Relaxed surfaces of Hf3SiC2 (P63/mmc)

Miller indices refer to the conventional cell with roughly a = 3.3 Å, c = 18.5 Å. A slab's termination, or an adsorbate's site, needn't be the most stable one. Unless it was free, the lattice is the bulk crystal's, which may come from another functional.

A (20-21) slab (32 C, 48 Hf and 16 Si atoms), relaxed in r2SCAN with the first 58 atoms held:
96
Lattice="3.2935 0 0 1.6468 37.1883 0 0 0 30.2459" pbc="T T F"
C 3.294 10.32 11.753
Si 1.647 22.887 11.766
C 1.647 1.005 11.99
Hf 1.647 27.508 12.121
C 3.294 16.824 12.253
C 1.647 7.508 12.49
Si 1.647 32.13 12.477
Hf 3.294 20.756 12.555
Hf 1.647 11.441 12.792
Hf 1.647 36.751 12.832
Hf 3.294 24.872 12.872
Hf 1.647 15.557 13.109
Si 3.294 4.184 13.188
C 3.294 28.805 13.175
C 1.647 19.49 13.412
Hf 3.294 8.805 13.543
C 3.294 35.308 13.675
Si 3.294 13.426 13.899
C 1.647 25.993 13.912
Hf 1.647 2.053 13.977
Hf 1.647 29.926 14.214
Hf 1.647 6.169 14.294
Hf 3.294 18.047 14.254
Hf 1.647 34.042 14.531
C 1.647 10.101 14.597
Si 3.294 22.668 14.61
C 3.294 0.786 14.833
Hf 3.294 27.29 14.965
C 1.647 16.605 15.097
C 3.294 7.289 15.334
Si 3.294 31.911 15.321
Hf 1.647 20.538 15.399
Hf 3.294 11.222 15.636
Hf 1.647 24.653 15.716
Hf 3.294 36.532 15.676
Si 1.647 3.965 16.032
Hf 3.294 15.338 15.953
C 1.647 28.586 16.018
C 3.294 19.271 16.255
Hf 1.647 8.586 16.387
C 1.647 35.089 16.519
Si 1.647 13.207 16.743
Hf 3.294 1.834 16.821
C 3.294 25.774 16.756
Hf 3.294 5.95 17.138
Hf 1.647 17.828 17.098
Hf 3.294 29.707 17.058
C 3.294 9.883 17.44
Hf 3.294 33.823 17.375
Si 1.647 22.45 17.454
C 1.647 0.567 17.677
Hf 1.647 27.071 17.809
C 3.294 16.386 17.941
C 1.647 7.071 18.178
Hf 3.294 20.319 18.243
Si 1.647 31.692 18.164
Hf 1.647 11.004 18.48
Hf 1.647 36.313 18.52
Si 3.294 4.561 8.264
Hf 1.647 2.348 8.399
Hf 1.647 6.727 8.737
C 3.294 1.109 9.125
C 3.294 7.841 9.643
Si 3.294 23.015 9.776
Hf 1.647 20.852 9.861
Hf 3.294 36.959 10.12
Si 1.647 4.415 10.159
Hf 1.647 25.136 10.162
C 3.294 19.58 10.549
Hf 1.647 9.008 10.829
C 1.647 35.512 10.827
C 3.294 26.321 11.018
Hf 3.294 2.317 11.135
Hf 3.294 6.339 11.444
Hf 1.647 18.251 11.535
Hf 3.294 34.28 11.707
Hf 3.294 24.467 18.585
Hf 1.647 15.074 18.794
C 3.294 28.399 18.879
Hf 3.294 8.369 19.105
C 1.647 19.082 19.102
C 3.294 34.84 19.436
C 1.647 25.581 19.627
Si 3.294 12.961 19.751
Hf 3.294 17.62 19.812
Hf 1.647 29.599 19.893
Hf 1.647 33.511 20.148
C 1.647 9.537 20.292
Hf 3.294 26.924 20.529
C 1.647 16.286 20.802
Hf 3.294 10.659 21.192
Si 3.294 31.519 21.378
Hf 3.294 15.036 21.518
Si 1.647 12.826 21.656
C 1.647 28.169 21.745
Hf 3.294 29.217 22.638

A (10-11) slab (16 C, 24 Hf and 8 Si atoms), relaxed in r2SCAN with the first 26 atoms held:
48
Lattice="3.2935 0 0 1.6468 18.7575 0 0 0 29.2515" pbc="T T F"
C 1.647 0.635 11.703
Si 1.647 13.309 11.729
C 3.294 9.941 12.172
Hf 1.647 17.89 12.433
C 1.647 7.081 12.694
Si 3.294 3.714 13.138
C 3.294 16.388 13.164
Hf 1.647 10.98 13.294
Hf 1.647 1.529 13.764
Hf 3.294 8.294 13.843
Hf 1.647 15.06 13.922
Hf 1.647 5.609 14.392
C 3.294 0.201 14.522
Si 3.294 12.875 14.548
C 1.647 9.508 14.992
Hf 3.294 17.456 15.253
C 3.294 6.648 15.513
Si 1.647 3.28 15.957
C 1.647 15.954 15.983
Hf 3.294 10.546 16.113
Hf 3.294 1.095 16.583
Hf 1.647 7.861 16.662
Hf 3.294 14.626 16.741
Hf 3.294 5.175 17.211
C 3.294 18.525 17.341
Si 1.647 12.442 17.367
Hf 1.646 2.252 8.226
Si 3.294 4.471 8.254
C 3.293 0.962 8.855
Hf 1.647 6.595 8.891
Hf 3.293 18.306 9.744
C 3.294 7.629 9.884
Si 1.647 4.18 10.135
C 1.647 16.81 10.338
Hf 3.294 2.01 10.95
Hf 3.293 15.514 11.124
Hf 1.647 8.723 11.156
Hf 3.293 6 11.563
C 3.294 9.095 17.828
Hf 1.647 16.991 17.977
C 1.647 6.219 18.346
C 3.293 15.469 18.847
Hf 1.647 10.216 18.931
Hf 3.294 7.486 19.35
Hf 1.647 14.11 19.476
Si 3.294 12.02 20.552
C 1.647 8.641 20.662
Hf 3.293 9.623 21.627
